Relaxed crystal structures

Cs2NiO2(O2) (C2/c), relaxed in r2SCAN+U:
{"group": "C2/c", "cell": {"a": 7.021, "b": 17.621, "c": 5.147, "beta": 98.33}, "sites": [["Cs", "4e", 0, 0.1885, 0.25], ["Cs", "4e", 0, 0.4117, 0.25], ["Ni", "4a", 0, 0, 0], ["O", "8f", 0.1761, 0.0204, 0.2957], ["O", "8f", 0.0954, 0.2909, 0.7654]]}

Cs3NiO2(O2)2 (P-1), relaxed in r2SCAN+U:
{"group": "P-1", "cell": {"a": 10.999, "b": 10.105, "c": 5.17, "alpha": 75.99, "beta": 109.62, "gamma": 122.01}, "sites": [["Cs", "2i", 0.4029, 0.1808, 0.3735], ["Cs", "2i", 0.8181, 0.2338, 0.0638], ["Cs", "2i", 0.7761, 0.6073, 0.2845], ["Ni", "1a", 0, 0, 0], ["Ni", "1b", 0, 0, 0.5], ["O", "2i", 0.0902, 0.947, 0.3505], ["O", "2i", 0.8641, 0.9638, 0.159], ["O", "2i", 0.651, 0.434, 0.7738], ["O", "2i", 0.5299, 0.3893, 0.8509], ["O", "2i", 0.5037, 0.0119, 0.124], ["O", "2i", 0.9694, 0.4596, 0.6048]]}

Cs3NiO2(O2)2 (P1), relaxed in r2SCAN+U:
{"group": "P1", "cell": {"a": 5.219, "b": 9.708, "c": 10.199, "alpha": 111.12, "beta": 95.41, "gamma": 104.6}, "sites": [["Cs", "1a", 0, 0, 0], ["Cs", "1a", 0.0344, 0.9179, 0.5643], ["Cs", "1a", 0.3585, 0.5694, 0.6499], ["Cs", "1a", 0.4019, 0.7421, 0.1427], ["Cs", "1a", 0.6827, 0.3963, 0.2311], ["Cs", "1a", 0.7424, 0.3088, 0.7922], ["Ni", "1a", 0.2425, 0.1579, 0.395], ["Ni", "1a", 0.7413, 0.1537, 0.398], ["O", "1a", 0.0454, 0.237, 0.5299], ["O", "1a", 0.1354, 0.3612, 0.065], ["O", "1a", 0.2314, 0.6486, 0.3893], ["O", "1a", 0.287, 0.3427, 0.9657], ["O", "1a", 0.4415, 0.0762, 0.263], ["O", "1a", 0.4437, 0.9671, 0.8287], ["O", "1a", 0.4948, 0.6665, 0.4048], ["O", "1a", 0.5628, 0.2878, 0.4984], ["O", "1a", 0.5924, 0.9495, 0.7282], ["O", "1a", 0.7884, 0.6536, 0.9392], ["O", "1a", 0.922, 0.023, 0.2955], ["O", "1a", 0.9646, 0.6559, 0.8535]]}

Rb3NiO2(O2)2 (P-1), relaxed in r2SCAN+U:
{"group": "P-1", "cell": {"a": 10.465, "b": 9.392, "c": 5.065, "alpha": 75.87, "beta": 110.05, "gamma": 121.88}, "sites": [["Rb", "2i", 0.4028, 0.1842, 0.3745], ["Rb", "2i", 0.8135, 0.235, 0.0528], ["Rb", "2i", 0.7737, 0.6014, 0.2784], ["Ni", "1a", 0, 0, 0], ["Ni", "1b", 0, 0, 0.5], ["O", "2i", 0.0923, 0.9364, 0.3557], ["O", "2i", 0.8531, 0.954, 0.1551], ["O", "2i", 0.6528, 0.4472, 0.7583], ["O", "2i", 0.527, 0.3869, 0.8505], ["O", "2i", 0.5067, 0.0107, 0.13], ["O", "2i", 0.9742, 0.4684, 0.6159]]}
